Relaxed structures: KInSe

In KInSe, every K atom was replaced by Rb, Ag or Cs. Each began in the structure of KInSe, and the atoms and the lattice relaxed within its symmetry.

KInSe (Cmcm), relaxed in BEEF-vdW (VASP):
{"group": "Cmcm", "cell": {"a": 4.133, "b": 18.265, "c": 5.412}, "sites": [["In", "4c", 0, 0.0346, 0.25], ["K", "4c", 0, 0.1745, 0.75], ["Se", "4c", 0, 0.3607, 0.75]]}

KInSe (Cmcm), relaxed in HSE06 (our DFT code):
{"group": "Cmcm", "cell": {"a": 4.045, "b": 17.937, "c": 5.262}, "sites": [["In", "4c", 0, 0.0339, 0.25], ["K", "4c", 0, 0.1738, 0.75], ["Se", "4c", 0, 0.3622, 0.75]]}

KInSe (Cmcm), relaxed in HISS (our DFT code):
{"group": "Cmcm", "cell": {"a": 4.025, "b": 17.875, "c": 5.223}, "sites": [["In", "4c", 0, 0.0339, 0.25], ["K", "4c", 0, 0.1745, 0.75], ["Se", "4c", 0, 0.3629, 0.75]]}

KInSe (Cmcm), relaxed in LDA (SIESTA):
{"group": "Cmcm", "cell": {"a": 3.948, "b": 17.423, "c": 5.134}, "sites": [["In", "4c", 0, 0.0336, 0.25], ["K", "4c", 0, 0.1731, 0.75], ["Se", "4c", 0, 0.3585, 0.75]]}

RbInSe (Cmcm), relaxed in PBEsol (our DFT code):
{"group": "Cmcm", "cell": {"a": 4.064, "b": 18.181, "c": 5.347}, "sites": [["In", "4c", 0, 0.0322, 0.25], ["Rb", "4c", 0, 0.1737, 0.75], ["Se", "4c", 0, 0.3663, 0.75]]}

RbInSe (Cmcm), relaxed in BEEF-vdW (VASP):
{"group": "Cmcm", "cell": {"a": 4.207, "b": 18.8, "c": 5.59}, "sites": [["In", "4c", 0, 0.0334, 0.25], ["Rb", "4c", 0, 0.1748, 0.75], ["Se", "4c", 0, 0.3657, 0.75]]}

RbInSe (Cmcm), relaxed in HSE06 (our DFT code):
{"group": "Cmcm", "cell": {"a": 4.118, "b": 18.462, "c": 5.379}, "sites": [["In", "4c", 0, 0.0323, 0.25], ["Rb", "4c", 0, 0.1741, 0.75], ["Se", "4c", 0, 0.3678, 0.75]]}

RbInSe (Cmcm), relaxed in HISS (our DFT code):
{"group": "Cmcm", "cell": {"a": 4.092, "b": 18.382, "c": 5.332}, "sites": [["In", "4c", 0, 0.0322, 0.25], ["Rb", "4c", 0, 0.1748, 0.75], ["Se", "4c", 0, 0.3684, 0.75]]}

AgInSe (Cmcm), unstable to distortion according to a learned potential, relaxed in BEEF-vdW (VASP):
{"group": "Cmcm", "cell": {"a": 4.003, "b": 19.213, "c": 4.331}, "sites": [["Ag", "4c", 0, 0.1879, 0.75], ["In", "4c", 0, 0.0592, 0.25], ["Se", "4c", 0, 0.3358, 0.75]]}

CsInSe (Cmcm), relaxed in PBEsol (our DFT code):
{"group": "Cmcm", "cell": {"a": 4.131, "b": 18.801, "c": 5.461}, "sites": [["Cs", "4c", 0, 0.1755, 0.75], ["In", "4c", 0, 0.0298, 0.25], ["Se", "4c", 0, 0.3734, 0.75]]}

CsInSe (Cmcm), relaxed in BEEF-vdW (VASP):
{"group": "Cmcm", "cell": {"a": 4.276, "b": 19.462, "c": 5.783}, "sites": [["Cs", "4c", 0, 0.1755, 0.75], ["In", "4c", 0, 0.0317, 0.25], ["Se", "4c", 0, 0.3718, 0.75]]}

CsInSe (Cmcm), relaxed in r2SCAN (our DFT code):
{"group": "Cmcm", "cell": {"a": 4.179, "b": 19.101, "c": 5.52}, "sites": [["Cs", "4c", 0, 0.1764, 0.75], ["In", "4c", 0, 0.0296, 0.25], ["Se", "4c", 0, 0.3749, 0.75]]}

CsInSe (Cmcm), relaxed in HSE06 (our DFT code):
{"group": "Cmcm", "cell": {"a": 4.195, "b": 19.186, "c": 5.494}, "sites": [["Cs", "4c", 0, 0.175, 0.75], ["In", "4c", 0, 0.03, 0.25], ["Se", "4c", 0, 0.3753, 0.75]]}

CsInSe (Cmcm), relaxed in HISS (our DFT code):
{"group": "Cmcm", "cell": {"a": 4.168, "b": 19.086, "c": 5.437}, "sites": [["Cs", "4c", 0, 0.176, 0.75], ["In", "4c", 0, 0.0299, 0.25], ["Se", "4c", 0, 0.3758, 0.75]]}

CsInSe (Cmcm), relaxed in LDA (SIESTA):
{"group": "Cmcm", "cell": {"a": 4.091, "b": 18.442, "c": 5.361}, "sites": [["Cs", "4c", 0, 0.1766, 0.75], ["In", "4c", 0, 0.0291, 0.25], ["Se", "4c", 0, 0.3715, 0.75]]}

AgInSe (Cmcm), held on the lattice of KInSe, relaxed in PBEsol (our DFT code):
{"group": "Cmcm", "cell": {"a": 3.999, "b": 17.69, "c": 5.22}, "sites": [["Ag", "4c", 0, 0.1939, 0.75], ["In", "4c", 0, 0.0484, 0.25], ["Se", "4c", 0, 0.3422, 0.75]]}

AgInSe (Cmcm), held on the lattice of KInSe, relaxed in BEEF-vdW (VASP):
{"group": "Cmcm", "cell": {"a": 4.141, "b": 18.247, "c": 5.399}, "sites": [["Ag", "4c", 0, 0.1974, 0.75], ["In", "4c", 0, 0.0492, 0.25], ["Se", "4c", 0, 0.3443, 0.75]]}

AgInSe (Cmcm), held on the lattice of KInSe, relaxed in r2SCAN (our DFT code):
{"group": "Cmcm", "cell": {"a": 4.04, "b": 17.83, "c": 5.253}, "sites": [["Ag", "4c", 0, 0.1991, 0.75], ["In", "4c", 0, 0.0449, 0.25], ["Se", "4c", 0, 0.348, 0.75]]}

AgInSe (Cmcm), held on the lattice of KInSe, relaxed in HSE06 (our DFT code):
{"group": "Cmcm", "cell": {"a": 4.048, "b": 17.922, "c": 5.254}, "sites": [["Ag", "4c", 0, 0.2008, 0.75], ["In", "4c", 0, 0.0448, 0.25], ["Se", "4c", 0, 0.3493, 0.75]]}

AgInSe (Cmcm), held on the lattice of KInSe, relaxed in HISS (our DFT code):
{"group": "Cmcm", "cell": {"a": 4.027, "b": 17.861, "c": 5.217}, "sites": [["Ag", "4c", 0, 0.2029, 0.75], ["In", "4c", 0, 0.0419, 0.25], ["Se", "4c", 0, 0.3522, 0.75]]}
